Relaxed crystal structures

BiAlO3 (R3c), relaxed in r2SCAN+U:
{"group": "R3c", "cell": {"a": 5.373, "c": 13.357}, "sites": [["Bi", "6a", 0, 0, 0], ["Al", "6a", 0, 0, 0.2241], ["O", "18b", 0.5426, 0.0112, 0.9617]]}

CaTiO3 (R3c), relaxed in r2SCAN+U:
{"group": "R3c", "cell": {"a": 5.426, "c": 13.35}, "sites": [["Ca", "6a", 0, 0, 0], ["Ti", "6a", 0, 0, 0.2412], ["O", "18b", 0.5725, 0.0034, 0.9792]]}

CaSnO3 (R-3), relaxed in r2SCAN+U:
{"group": "R-3", "cell": {"a": 5.502, "c": 15.301}, "sites": [["Ca", "6c", 0, 0, 0.3624], ["Sn", "6c", 0, 0, 0.1544], ["O", "18f", 0.3138, 0.0356, 0.2426]]}

CaPtO3 (R-3), relaxed in r2SCAN+U:
{"group": "R-3", "cell": {"a": 5.434, "c": 14.948}, "sites": [["Ca", "6c", 0, 0, 0.3625], ["Pt", "6c", 0, 0, 0.1614], ["O", "18f", 0.3171, 0.0269, 0.2393]]}
